Relaxed structures from a DFT study of the asymmetric 66° grain boundary (3 -2 5)/(-4 -1 5) in MnP-type NiSi

They can include metastable forms and reference structures, such as a clean host or a free molecule. Learned potentials proposed many of the starting structures, and made any amorphous part.

A form of the boundary (152 Ni and 152 Si atoms), relaxed in r2SCAN:
304
Lattice="8.2657 0 -0.0013 2.2569 14.1438 0.009 1.5027 1.5738 31.204" pbc="T T T"
Si 5.521 4.089 0.004
Si 2.137 8.681 0.113
Ni 4.249 7.835 0.401
Ni 8.345 7.797 0.401
Ni 8.131 12.053 0.522
Si 4.44 1.755 0.632
Ni 4.057 12.082 0.562
Si 1.665 0.311 0.781
Si 1.993 11.206 0.868
Si 7.429 9.832 1.038
Ni 7.587 3.736 1.163
Ni 3.492 3.786 1.17
Ni 6.047 13.632 1.216
Ni 10.134 13.564 1.193
Si 1.426 2.894 1.463
Si 6.882 1.458 1.605
Si 6.326 7.499 1.564
Si 3.432 6.119 1.663
Ni 1.374 5.249 1.935
Ni 5.567 5.297 1.941
Ni 9.488 9.45 2.167
Ni 5.416 9.516 2.211
Si 8.103 13.294 2.415
Si 3.362 8.636 2.483
Si 8.738 7.253 2.638
Si 5.332 11.88 2.574
Ni 0.67 1.133 2.772
Ni 4.842 1.189 2.785
Ni 3.247 10.995 2.862
Ni 7.433 11.043 2.965
Si 2.768 0.288 3.149
Si 7.624 4.912 3.129
Si 4.758 3.537 3.163
Ni 2.677 2.689 3.427
Si 2.284 13.04 3.412
Ni 6.884 2.687 3.489
Ni 2.549 6.893 3.746
Ni 6.737 6.941 3.794
Si 4.669 6.05 3.986
Si 9.494 10.666 4.082
Si 1.757 4.7 4.161
Si 6.713 9.292 4.255
Ni 4.649 8.377 4.534
Ni 4.342 12.668 4.509
Si 0.626 2.366 4.624
Ni 8.794 8.404 4.622
Ni 8.531 12.704 4.612
Si 6.099 0.918 4.696
Si 3.703 10.421 5.032
Ni 6.239 14.229 5.05
Si 6.487 11.859 5.108
Ni 3.824 4.293 5.175
Ni 8.057 4.384 5.343
Ni 10.507 14.227 5.358
Si 5.997 3.494 5.457
Si 3.028 2.045 5.557
Si 2.631 8.052 5.715
Ni 5.91 5.782 6.008
Si 7.99 6.7 5.956
Ni 1.826 5.847 6.157
Ni 5.761 10 6.26
Ni 9.937 10.092 6.251
Si 4.373 13.955 6.456
Si 9.778 12.395 6.707
Ni 8.02 13.99 6.668
Ni 1.02 1.977 6.785
Si 5.165 7.784 6.763
Si 7.919 9.152 6.802
Ni 3.686 11.764 6.838
Si 3.919 5.436 7.138
Si 5.148 2.01 7.158
Ni 7.734 11.395 7.198
Ni 3.144 3.231 7.404
Si 7.533 0.837 7.544
Ni 7.203 3.185 7.467
Si 1.005 4.147 7.743
Ni 3.154 7.455 7.913
Si 3.242 9.874 7.861
Si 6.328 5.129 8.145
Ni 7.256 7.329 8.093
Si 5.563 11.155 8.137
Si 9.396 6.546 8.414
Si 2.23 1.358 8.519
Ni 4.866 13.264 8.601
Ni 5.143 8.907 8.744
Ni 9.501 8.941 8.669
Ni 9.03 13.145 8.716
Si 6.961 14.109 8.681
Si 3.361 4.387 9.299
Ni 8.336 1.929 9.402
Ni 4.176 2.126 9.431
Si 8.847 10.96 9.437
Si 6.297 2.935 9.517
Ni 2.759 11.797 9.633
Ni 6.882 12.03 9.699
Si 4.542 7.012 9.834
Si 7.477 5.994 10.121
Si 3.211 9.437 10.138
Ni 1.305 4.983 10.154
Ni 5.375 4.919 10.256
Si 10.397 13.936 10.35
Ni 6.039 0.764 10.502
Ni 2.323 7.408 10.485
Ni 1.952 0.752 10.621
Si 5.861 10.12 10.603
Si 4.804 12.572 10.729
Si 8.658 8.724 10.807
Ni 6.535 7.902 10.883
Si 1.202 2.839 11.255
Ni 7.439 3.829 11.325
Ni 3.324 3.701 11.431
Si 4.04 1.415 11.573
Si 7.314 13.133 11.6
Ni 7.952 10.769 11.662
Ni 3.873 10.767 11.795
Si 10.064 11.714 11.756
Ni 8.652 6.671 12.032
Si 2.45 5.713 12.089
Ni 4.561 6.597 12.094
Si 6.482 1.97 12.408
Si 5.403 4.366 12.428
Ni 9.392 13.793 12.539
Ni 5.284 13.78 12.648
Si 3.217 14.731 12.715
Si 3.794 8.627 12.799
Ni 9.979 9.569 12.8
Ni 5.911 9.563 12.867
Si 6.636 7.31 13.057
Si 7.789 4.944 13.291
Ni 8.498 2.656 13.434
Ni 4.433 2.59 13.493
Si 2.36 3.529 13.551
Si 5.162 11.608 13.608
Ni 3.094 12.53 13.657
Ni 7.294 12.495 13.736
Si 7.969 10.217 13.863
Si 9.07 7.821 14.001
Ni 1.575 5.585 14.27
Ni 5.774 5.581 14.327
Si 3.698 6.46 14.28
Si 6.568 14.574 14.472
Ni 6.435 1.345 14.589
Ni 2.246 1.379 14.551
Si 10.399 10.751 14.747
Si 9.348 13.189 14.717
Ni 7.061 8.449 15.033
Ni 2.873 8.484 14.978
Si 4.991 9.389 15.022
Si 5.698 3.409 15.326
Ni 3.634 4.343 15.384
Ni 7.818 4.309 15.446
Si 8.488 2.024 15.609
Si 3.532 13.714 15.594
Ni 4.203 11.429 15.757
Ni 8.386 11.395 15.819
Si 6.322 12.33 15.877
Si 7.029 6.349 16.181
Ni 4.96 7.289 16.17
Ni 9.148 7.254 16.225
Si 2.673 2.55 16.486
Si 1.621 4.987 16.457
Ni 5.586 14.394 16.614
Si 5.452 1.164 16.731
Ni 9.775 14.36 16.652
Si 8.323 9.278 16.923
Ni 6.246 10.157 16.877
Ni 10.446 10.153 16.934
Si 2.95 7.917 17.202
Si 4.051 5.521 17.34
Ni 4.726 3.243 17.467
Ni 8.927 3.208 17.547
Si 6.859 4.131 17.595
Si 9.66 12.209 17.652
Ni 7.588 13.149 17.711
Ni 3.522 13.082 17.77
Si 4.231 10.794 17.913
Si 5.384 8.428 18.147
Ni 6.109 6.175 18.336
Ni 2.041 6.17 18.403
Si 8.226 7.111 18.404
Si 8.803 1.007 18.488
Ni 6.737 1.958 18.556
Ni 2.628 1.945 18.664
Si 6.618 11.373 18.775
Si 5.539 13.769 18.795
Ni 7.46 9.141 19.11
Si 9.57 10.026 19.114
Ni 3.369 9.068 19.171
Si 1.957 4.024 19.448
Ni 8.148 4.971 19.408
Ni 4.069 4.969 19.541
Si 4.707 2.606 19.603
Si 7.98 14.323 19.63
Ni 8.697 12.037 19.773
Ni 4.582 11.91 19.878
Si 10.819 12.899 19.948
Ni 5.486 7.837 20.32
Si 3.363 7.014 20.396
Si 7.216 3.166 20.474
Si 6.159 5.619 20.601
Ni 10.068 14.986 20.582
Ni 9.698 8.331 20.718
Ni 5.982 14.974 20.701
Si 1.623 1.802 20.853
Ni 6.646 10.819 20.947
Ni 10.716 10.755 21.049
Si 8.81 6.301 21.066
Si 4.543 9.745 21.082
Si 7.479 8.727 21.37
Ni 5.139 3.708 21.504
Ni 9.261 3.941 21.57
Si 5.724 12.803 21.687
Si 3.173 4.779 21.766
Ni 7.845 13.613 21.772
Ni 3.685 13.81 21.801
Si 8.66 11.351 21.904
Si 5.06 1.629 22.522
Ni 2.99 2.594 22.487
Ni 2.519 6.797 22.534
Ni 6.878 6.831 22.459
Ni 7.154 2.474 22.602
Si 9.791 14.38 22.684
Si 2.625 9.193 22.789
Si 6.458 4.583 23.067
Ni 4.765 8.409 23.11
Si 5.693 10.609 23.058
Si 8.779 5.865 23.342
Ni 8.867 8.283 23.29
Si 11.016 11.591 23.46
Ni 4.818 12.553 23.736
Si 4.487 14.901 23.659
Ni 8.877 12.507 23.799
Ni 4.287 4.344 24.005
Si 6.873 13.728 24.045
Si 8.102 10.302 24.065
Ni 8.335 3.974 24.365
Si 4.102 6.587 24.401
Si 6.855 7.955 24.44
Ni 11 13.762 24.418
Ni 4.001 1.748 24.535
Si 2.243 3.343 24.496
Si 7.647 1.783 24.747
Ni 6.259 5.738 24.943
Ni 2.083 5.646 24.953
Ni 10.195 9.892 25.046
Si 4.03 9.038 25.247
Ni 6.11 9.956 25.196
Si 9.39 7.686 25.488
Si 8.992 13.693 25.646
Si 6.023 12.245 25.746
Ni 1.513 1.511 25.846
Ni 3.963 11.355 25.86
Ni 8.196 11.445 26.028
Si 5.533 3.88 26.096
Ni 5.782 1.509 26.154
Si 8.317 5.317 26.171
Si 5.922 14.82 26.507
Ni 3.49 3.034 26.591
Ni 3.226 7.334 26.581
Si 11.394 13.372 26.579
Ni 7.679 3.071 26.695
Ni 7.371 7.361 26.669
Si 5.308 6.447 26.948
Si 10.264 11.039 27.042
Si 2.526 5.072 27.122
Si 7.352 9.688 27.217
Ni 5.284 8.797 27.409
Ni 9.471 8.845 27.457
Ni 5.137 13.051 27.714
Si 9.737 2.698 27.791
Ni 9.343 13.049 27.776
Si 7.262 12.201 28.04
Si 4.396 10.826 28.074
Si 9.253 15.451 28.054
Ni 4.588 4.695 28.238
Ni 8.774 4.743 28.341
Ni 7.178 14.549 28.418
Ni 11.351 14.605 28.432
Si 6.688 3.858 28.629
Si 3.282 8.485 28.565
Si 8.658 7.103 28.721
Si 3.918 2.445 28.788
Ni 6.605 6.223 28.992
Ni 2.533 6.289 29.036
Ni 6.454 10.441 29.262
Ni 10.647 10.49 29.268
Si 8.588 9.619 29.54
Si 5.695 8.24 29.639
Si 5.139 14.281 29.598
Si 10.594 12.844 29.74
Ni 5.973 2.106 29.987
Ni 1.886 2.174 30.01
Ni 4.433 12.002 30.041
Ni 8.528 11.952 30.034
Si 4.591 5.907 30.165
Si 10.028 4.532 30.336
Si 10.356 15.427 30.422
Ni 7.964 3.656 30.641
Si 7.58 13.983 30.571
Ni 3.89 3.685 30.681
Ni 3.676 7.942 30.802
Ni 7.772 7.903 30.802
Si 9.884 7.058 31.09
Si 6.499 11.65 31.199

A form of the boundary (148 Ni and 148 Si atoms), relaxed in r2SCAN:
296
Lattice="8.2657 0 0.001 2.2569 14.1438 0.0114 -0.2068 -1.0093 30.4156" pbc="T T T"
Ni 7.499 4.969 0.035
Ni 7.199 9.241 0.029
Si 9.984 12.977 0.332
Si 5.146 8.347 0.357
Si 7.113 11.598 0.392
Si 2.358 6.94 0.494
Ni 5.059 10.738 0.662
Ni 9.236 10.773 0.723
Ni 2.623 0.819 0.868
Ni 6.791 0.856 0.86
Si 1.295 4.604 1.152
Si 6.996 14.099 1.218
Si 6.743 3.175 1.294
Si 4.152 12.755 1.355
Ni 0.599 2.329 1.64
Ni 4.663 2.279 1.67
Ni 4.405 6.581 1.664
Ni 8.597 6.63 1.69
Si 3.026 10.426 1.801
Si 6.528 5.745 2.02
Si 8.47 8.996 1.998
Si 3.727 4.344 2.171
Ni 6.409 8.08 2.358
Ni 2.333 8.172 2.391
Ni 6.223 12.358 2.488
Ni 2.156 12.404 2.586
Si 5.411 10.086 2.812
Si 8.36 11.565 2.783
Si 8.007 0.615 2.936
Si 2.654 2.005 2.86
Ni 5.779 3.954 3.282
Ni 1.696 4.067 3.319
Ni 8.202 13.908 3.282
Ni 4.132 13.967 3.281
Si 7.905 3.15 3.614
Si 4.406 7.801 3.606
Si 1.633 6.405 3.685
Ni 7.475 9.804 3.928
Si 5 1.802 3.973
Ni 7.83 5.521 3.989
Ni 3.372 9.909 3.961
Ni 3.719 5.594 4.081
Si 9.568 8.945 4.347
Si 6.112 13.383 4.521
Si 6.927 7.609 4.589
Si 3.48 12.192 4.625
Ni 5.475 11.148 4.802
Ni 7.07 1.454 4.944
Ni 9.633 11.252 4.888
Ni 2.975 1.414 5.128
Si 3.003 3.74 5.18
Si 5.778 5.087 5.155
Si 0.903 0.542 5.379
Ni 0.805 2.923 5.582
Si 9.078 13.341 5.561
Ni 8.984 7.112 5.678
Si 7.534 11.14 5.743
Ni 5.03 7.09 5.779
Si 4.22 9.262 5.93
Ni 5.146 2.933 6.071
Ni 5.052 0.381 6.159
Si 8.227 4.962 6.175
Si 2.882 6.849 6.186
Ni 6.438 9.092 6.337
Ni 2.074 9.076 6.466
Ni 2.663 12.877 6.716
Si 7.294 2.792 7
Si 5.338 11.133 7.106
Ni 2.618 3.047 7.26
Ni 6.162 5.014 7.349
Si 3.091 0.824 7.378
Si 8.331 8.433 7.423
Si 9.654 11.169 7.426
Si 6.805 12.907 7.646
Si 1.997 5.188 7.873
Si 6.079 7.308 7.907
Ni 3.464 10.453 7.941
Ni 7.528 10.658 7.942
Ni 8.206 6.237 8.053
Ni 4.037 6.264 8.08
Si 5.668 1.357 8.19
Si 4.415 3.937 8.152
Ni 8.857 13.247 8.449
Ni 4.676 13.126 8.499
Si 0.415 0.064 8.568
Si 3.426 8.334 8.82
Ni 5.559 9.337 8.947
Ni 9.646 9.414 8.964
Si 7.347 4.377 9.142
Ni 7.8 2.071 9.172
Ni 3.759 2.091 9.331
Si 1.638 3.041 9.344
Ni 2.543 12.091 9.643
Si 4.619 11.211 9.804
Ni 6.773 12.113 9.825
Si 8.61 7.49 9.915
Si 7.558 9.843 10.042
Ni 5.22 4.975 10.075
Ni 1.06 5.193 10.078
Si 3.203 6.06 10.187
Si 3.644 -0.029 10.393
Ni 1.604 0.923 10.4
Ni 5.79 0.852 10.422
Si 8.85 12.766 10.677
Si 1.687 10.411 10.929
Ni 2.409 8.1 10.961
Si 5.042 2.932 11.142
Ni 6.618 8.056 11.052
Si 4.566 8.997 11.077
Ni 2.973 3.879 11.185
Ni 7.182 3.808 11.273
Si 7.854 1.532 11.424
Si 2.969 13.277 11.578
Si 6.465 5.896 11.942
Ni 3.73 11.027 11.904
Ni 7.921 11.045 11.943
Si 5.841 11.946 11.949
Ni 8.595 6.831 12.126
Ni 4.424 6.859 12.061
Si 2.037 2.113 12.329
Si 0.986 4.548 12.264
Ni 2.762 -0.157 12.58
Ni 6.953 -0.209 12.621
Si 4.888 0.719 12.61
Si 7.82 8.867 12.898
Ni 5.769 9.807 12.998
Si 3.451 5.057 13.144
Si 2.4 7.49 13.138
Ni 1.686 9.756 13.051
Ni 4.118 2.772 13.313
Ni 8.289 2.743 13.362
Si 6.233 3.689 13.436
Si 9.177 11.814 13.761
Ni 3.021 12.705 13.791
Ni 7.111 12.749 13.754
Si 4.817 8.009 14.06
Si 3.749 10.423 14.057
Ni 1.433 5.712 14.225
Ni 5.515 5.747 14.162
Si 7.638 6.655 14.278
Si 8.226 0.607 14.46
Ni 2.082 1.507 14.51
Ni 6.158 1.528 14.458
Si 5.078 13.377 14.754
Si 6.182 10.979 14.92
Ni 2.79 8.638 15.126
Ni 6.873 8.688 15.077
Si 1.322 3.568 15.214
Si 8.998 9.591 15.203
Ni 3.446 4.471 15.34
Ni 7.53 4.52 15.291
Si 4.138 2.18 15.496
Si 5.242 -0.218 15.662
Ni 8.237 11.651 15.907
Ni 4.161 11.631 15.958
Si 2.093 12.551 15.957
Si 2.682 6.503 16.138
Ni 8.886 7.446 16.192
Ni 4.805 7.412 16.255
Si 6.571 2.735 16.359
Si 5.502 5.149 16.357
Ni 7.298 0.454 16.625
Ni 3.209 0.41 16.662
Si 1.143 1.344 16.656
Si 4.086 9.469 16.98
Ni 2.031 10.415 17.054
Ni 6.201 10.387 17.103
Si 7.919 5.668 17.278
Si 6.868 8.101 17.272
Ni 4.551 3.351 17.419
Ni 8.634 3.402 17.366
Si 2.5 4.292 17.518
Si 5.432 12.439 17.807
Ni 7.558 13.316 17.837
Ni 3.366 13.367 17.795
Si 8.282 11.045 18.088
Si 9.334 8.611 18.152
Ni 1.725 6.328 18.29
Ni 5.895 6.299 18.356
Si 4.479 1.212 18.467
Ni 2.399 2.114 18.473
Ni 6.59 2.132 18.512
Si 3.854 7.263 18.475
Si 7.35 -0.119 18.839
Si 2.466 11.627 18.992
Ni 3.138 9.35 19.143
Ni 7.346 9.279 19.232
Si 5.753 4.162 19.34
Si 5.278 10.227 19.274
Ni 3.702 5.103 19.364
Si 8.633 2.747 19.487
Ni 7.911 5.059 19.455
Si 1.47 0.393 19.74
Ni 8.715 12.235 20.016
Ni 4.529 12.307 19.995
Si 6.675 13.187 20.024
Si 7.116 7.099 20.229
Ni 9.26 7.965 20.339
Ni 5.1 8.183 20.341
Si 2.762 3.316 20.374
Si 1.71 5.669 20.501
Ni 3.546 1.046 20.592
Si 5.7 1.947 20.612
Ni 7.776 1.068 20.773
Si 8.682 10.117 21.073
Ni 6.561 11.067 21.086
Ni 2.52 11.088 21.245
Si 2.973 8.782 21.275
Ni 0.674 3.745 21.452
Ni 4.761 3.821 21.47
Si 6.893 4.825 21.597
Si 9.905 13.095 21.848
Ni 5.644 0.033 21.918
Ni 1.463 -0.089 21.967
Si 4.652 11.802 22.227
Ni 6.282 6.895 22.336
Si 5.905 9.221 22.264
Ni 2.114 6.922 22.364
Ni 2.792 2.501 22.475
Ni 6.856 2.705 22.475
Si 4.24 5.85 22.509
Si 8.323 7.971 22.543
Si 3.514 0.252 22.77
Si 0.666 1.99 22.99
Si 1.989 4.725 22.993
Si 7.228 12.335 23.039
Ni 4.157 8.144 23.068
Ni 7.702 10.111 23.157
Si 4.981 2.026 23.31
Si 3.026 10.366 23.417
Ni 7.656 0.281 23.7
Ni 8.246 4.082 23.951
Ni 3.882 4.067 24.08
Si 7.438 6.309 24.231
Si 2.092 8.197 24.241
Ni 5.174 10.225 24.345
Ni 5.267 12.777 24.258
Si 6.099 3.896 24.487
Ni 5.29 6.069 24.638
Si 2.785 2.019 24.674
Ni 1.336 6.046 24.739
Ni 9.515 10.235 24.834
Si 1.241 -0.183 24.856
Si 9.416 12.616 25.038
Si 7.316 9.418 25.236
Si 4.542 8.071 25.261
Ni 7.345 11.745 25.288
Ni 0.686 1.907 25.528
Ni 3.249 11.705 25.473
Ni 4.844 2.011 25.614
Si 6.84 0.967 25.792
Si 3.392 5.55 25.828
Si 4.208 -0.224 25.895
Si 0.751 4.213 26.069
Ni 6.601 7.565 26.335
Ni 2.49 7.638 26.428
Si 5.319 11.357 26.444
Ni 6.948 3.249 26.455
Ni 2.844 3.355 26.488
Si 8.687 6.754 26.731
Si 5.914 5.358 26.81
Si 2.414 10.009 26.802
Ni 6.188 -0.808 27.136
Ni 2.118 -0.75 27.135
Ni 8.623 9.091 27.097
Ni 4.54 9.205 27.134
Si 2.313 12.543 27.481
Si 1.959 1.593 27.633
Si 4.909 3.072 27.604
Si 7.665 11.153 27.556
Ni 8.164 0.754 27.83
Ni 4.097 0.8 27.928
Ni 7.986 4.987 28.026
Ni 3.911 5.079 28.059
Si 6.593 8.814 28.245
Si 1.849 4.162 28.418
Si 3.792 7.413 28.396
Si 7.293 2.733 28.616
Ni 1.723 6.529 28.726
Ni 5.656 10.88 28.746
Ni 5.915 6.577 28.752
Ni 9.721 10.83 28.776
Si 6.167 0.403 29.061
Si 3.576 9.984 29.123
Si 3.324 -0.94 29.199
Si 9.025 8.555 29.264
Ni 7.697 12.339 29.548
Ni 3.528 12.303 29.557
Ni 1.083 2.386 29.693
Ni 5.26 2.42 29.754
Si 7.962 6.219 29.922
Si 3.206 1.561 30.024
Si 0.335 0.181 30.084
Si 5.174 4.811 30.06
Ni 3.12 3.918 30.387
Ni 2.821 8.19 30.381

A form of the boundary (146 Ni and 146 Si atoms), relaxed in r2SCAN:
292
Lattice="8.2657 0 0.0081 2.2569 14.1438 -0.0051 -0.3035 -1.1648 30.1203" pbc="T T T"
Ni 3.065 9.195 0.07
Ni 7.24 9.235 0.078
Si 5.176 8.347 0.372
Si 7.165 11.588 0.447
Si 9.995 12.983 0.374
Si 2.343 6.938 0.506
Ni 2.607 0.812 0.836
Ni 6.777 0.865 0.832
Ni 5.111 10.702 0.821
Ni 9.3 10.77 0.811
Si 1.245 4.595 1.071
Si 4.734 -0.036 1.23
Si 6.678 3.185 1.198
Si 4.172 12.736 1.378
Ni 0.541 2.344 1.576
Ni 4.618 2.293 1.597
Ni 4.393 6.576 1.64
Ni 8.57 6.615 1.659
Si 6.507 5.731 1.946
Si 8.517 8.976 2.037
Si 3.087 10.384 2.004
Si 3.666 4.33 2.103
Ni 6.423 8.094 2.329
Ni 2.367 8.154 2.404
Ni 6.248 12.352 2.517
Ni 2.188 12.404 2.61
Si 2.603 2.001 2.802
Si 8.388 11.546 2.839
Si 7.989 0.612 2.899
Si 5.47 10.112 3.025
Ni 5.718 3.971 3.232
Ni 1.629 4.055 3.244
Ni 4.127 13.958 3.289
Ni 8.192 13.867 3.355
Si 7.836 3.143 3.542
Si 1.559 6.396 3.637
Si 4.411 7.79 3.56
Si 4.974 1.792 3.897
Ni 7.757 5.509 3.934
Ni 3.666 5.564 4.011
Ni 7.545 9.73 3.966
Ni 3.511 9.826 4.229
Si 1.42 8.926 4.402
Si 6.802 7.526 4.507
Si 6.058 13.388 4.508
Si 3.58 12.182 4.658
Ni 7.038 1.468 4.887
Ni 9.762 11.252 4.883
Ni 2.949 1.424 5.067
Si 2.91 3.754 5.142
Si 5.692 5.158 5.11
Ni 5.588 11.171 5.116
Si 0.87 0.563 5.36
Ni 0.749 2.941 5.513
Ni 8.876 7.162 5.626
Si 9.085 13.332 5.557
Ni 4.839 7.21 5.739
Si 7.742 10.925 5.782
Ni 5.071 2.955 5.935
Si 2.76 6.478 5.985
Ni 5.032 0.333 6.086
Si 8.15 4.949 6.105
Ni 6.675 8.874 6.284
Ni 2.497 8.795 6.509
Si 4.588 9.577 6.52
Ni 2.651 12.879 6.668
Si 7.215 2.754 6.923
Ni 2.588 2.911 7.179
Si 9.912 10.917 7.25
Si 6.359 12.465 7.166
Si 3.087 0.696 7.27
Ni 6.113 4.932 7.287
Si 8.516 8.37 7.446
Si 1.961 5.044 7.78
Si 6.067 7.212 7.857
Ni 7.745 10.563 7.891
Ni 4.008 6.164 7.956
Ni 8.181 6.168 7.981
Si 5.662 1.218 8.086
Si 4.376 3.824 8.085
Ni 8.564 13.068 8.053
Ni 4.564 13.142 8.445
Si 0.204 -0.028 8.507
Si 3.498 8.264 8.646
Ni 5.561 9.299 8.739
Ni 1.522 9.364 8.898
Ni 7.737 2.022 9.086
Si 7.324 4.314 9.061
Ni 3.709 1.952 9.212
Si 1.593 2.94 9.245
Ni 2.392 11.932 9.252
Si 4.478 11.111 9.521
Ni 6.62 11.949 9.541
Si 8.655 7.43 9.825
Si 7.553 9.76 9.941
Ni 5.196 4.902 9.975
Ni 1.047 5.115 9.978
Si 3.184 6.006 10.054
Si 3.584 -0.169 10.234
Ni 5.718 0.748 10.292
Ni 1.522 0.805 10.263
Si 8.715 12.653 10.351
Ni 2.446 8.061 10.842
Si 1.702 10.402 10.823
Ni 6.616 7.968 10.912
Si 4.59 8.954 10.907
Si 5.002 2.839 11
Ni 2.939 3.795 11.054
Ni 7.14 3.707 11.169
Si 7.789 1.413 11.303
Si 2.881 13.103 11.34
Si 5.815 11.841 11.728
Si 6.448 5.81 11.816
Ni 3.741 10.934 11.77
Ni 7.913 10.998 11.796
Ni 4.411 6.794 11.919
Ni 8.58 6.75 12.009
Si 0.95 4.446 12.144
Si 1.988 2.002 12.159
Ni 6.868 -0.378 12.398
Ni 2.686 -0.294 12.403
Si 4.803 0.598 12.452
Si 7.818 8.798 12.76
Ni 1.684 9.692 12.931
Ni 5.767 9.737 12.862
Si 3.427 4.976 12.998
Si 2.386 7.412 13.002
Ni 8.241 2.636 13.22
Ni 4.06 2.671 13.153
Si 6.18 3.583 13.306
Si 9.138 11.728 13.65
Ni 2.971 12.608 13.621
Ni 7.063 12.647 13.601
Si 4.802 7.929 13.918
Si 3.746 10.344 13.938
Ni 5.478 5.66 14.017
Ni 1.404 5.623 14.08
Si 7.603 6.562 14.139
Si 8.158 0.489 14.277
Ni 2.023 1.389 14.334
Ni 6.1 1.402 14.285
Si 5.044 13.281 14.595
Si 6.167 10.896 14.796
Ni 6.849 8.603 14.933
Ni 2.769 8.548 14.984
Si 1.273 3.459 15.052
Ni 7.48 4.415 15.136
Si 8.976 9.505 15.068
Ni 3.4 4.36 15.187
Si 4.081 2.067 15.324
Si 5.205 -0.318 15.525
Ni 4.148 11.562 15.835
Ni 8.225 11.574 15.786
Si 2.091 12.475 15.843
Si 2.645 6.401 15.981
Ni 8.844 7.341 16.04
Ni 4.771 7.304 16.103
Si 6.503 2.62 16.182
Si 5.447 5.034 16.202
Ni 3.185 0.316 16.519
Ni 7.278 0.355 16.499
Si 1.111 1.236 16.47
Si 4.069 9.38 16.814
Ni 2.007 10.327 16.9
Ni 6.189 10.292 16.967
Si 7.863 5.551 17.118
Si 6.821 7.988 17.122
Ni 8.564 3.271 17.189
Ni 4.481 3.226 17.258
Si 2.431 4.166 17.36
Si 5.445 12.366 17.668
Ni 3.381 13.341 17.722
Ni 7.563 13.257 17.717
Si 9.298 8.518 17.976
Si 8.26 10.961 17.961
Ni 1.668 6.213 18.111
Ni 5.837 6.17 18.201
Ni 2.335 1.965 18.324
Ni 6.507 2.03 18.35
Si 3.801 7.153 18.304
Si 4.434 1.122 18.392
Si 7.368 -0.14 18.78
Si 2.46 11.551 18.818
Ni 3.108 9.256 18.951
Ni 7.31 9.168 19.066
Si 5.247 10.124 19.12
Si 5.658 4.009 19.213
Ni 3.633 4.995 19.209
Si 8.546 2.562 19.297
Ni 7.802 4.903 19.278
Si 1.533 0.311 19.769
Ni 4.53 12.216 19.828
Ni 8.726 12.159 19.857
Si 6.664 13.132 19.886
Si 7.065 6.958 20.066
Ni 9.202 7.848 20.142
Ni 5.053 8.062 20.145
Si 2.696 3.204 20.179
Si 1.593 5.533 20.295
Ni 3.629 1.014 20.579
Si 5.77 1.852 20.599
Ni 7.857 1.031 20.868
Si 8.656 10.023 20.875
Ni 6.539 11.012 20.908
Ni 2.512 10.942 21.034
Si 2.924 8.65 21.059
Ni 8.727 3.6 21.222
Ni 4.687 3.665 21.381
Si 6.75 4.699 21.474
Si 10.045 12.992 21.613
Ni 5.685 -0.179 21.675
Si 5.872 9.139 22.035
Si 4.587 11.745 22.034
Ni 1.685 -0.105 22.067
Ni 2.068 6.795 22.139
Ni 2.504 2.4 22.229
Ni 6.241 6.799 22.164
Si 4.182 5.751 22.263
Si 8.288 7.919 22.34
Si 1.732 4.593 22.674
Ni 4.135 8.031 22.833
Si 0.336 2.046 22.87
Ni 7.661 10.052 22.941
Si 7.161 12.268 22.85
Si 3.89 0.499 22.954
Si 3.034 10.21 23.197
Ni 7.598 0.084 23.452
Si 5.66 3.387 23.6
Ni 7.752 4.168 23.611
Ni 3.573 4.089 23.836
Si 2.099 8.014 24.015
Ni 5.217 12.631 24.034
Si 7.489 6.486 24.135
Ni 5.178 10.008 24.185
Si 2.506 2.039 24.338
Ni 5.41 5.753 24.381
Ni 1.373 5.801 24.494
Si 1.163 -0.369 24.563
Ni 9.5 10.022 24.607
Si 9.379 12.401 24.76
Ni 4.661 1.793 25.004
Si 4.557 7.806 25.01
Si 7.339 9.209 24.978
Ni 7.3 11.54 25.053
Ni 0.487 1.711 25.237
Ni 3.21 11.496 25.233
Si 6.668 0.782 25.462
Si 4.191 -0.425 25.612
Si 3.447 5.437 25.613
Si 0.563 4.037 25.71
Ni 6.737 3.138 25.891
Ni 6.583 7.399 26.109
Ni 2.704 3.234 26.154
Ni 2.491 7.454 26.186
Si 5.274 11.171 26.223
Si 8.689 6.567 26.484
Si 5.837 5.173 26.56
Si 2.413 9.82 26.578
Ni 6.122 -0.994 26.831
Ni 2.057 -0.904 26.765
Ni 8.62 8.908 26.876
Ni 4.531 8.992 26.888
Si 4.778 2.851 27.095
Si 2.259 12.351 27.221
Si 1.861 1.417 27.281
Si 7.646 10.962 27.318
Ni 8.061 0.56 27.51
Ni 4.001 0.612 27.603
Ni 7.882 4.809 27.716
Ni 3.826 4.869 27.791
Si 6.583 8.633 28.017
Si 7.161 2.579 28.116
Si 1.732 3.988 28.083
Si 3.741 7.232 28.174
Ni 1.679 6.348 28.461
Ni 5.856 6.387 28.48
Ni 9.707 10.62 28.544
Ni 5.63 10.67 28.523
Si 6.077 0.227 28.742
Si 3.571 9.778 28.922
Si 5.515 12.999 28.89
Si 9.004 8.369 29.049
Ni 0.949 2.193 29.309
Ni 5.137 2.261 29.299
Ni 3.471 12.098 29.288
Ni 7.642 12.151 29.284
Si 7.906 6.025 29.614
Si 0.253 -0.02 29.746
Si 3.083 1.375 29.673
Si 5.073 4.616 29.748
Ni 3.009 3.728 30.042
Ni 7.183 3.768 30.05
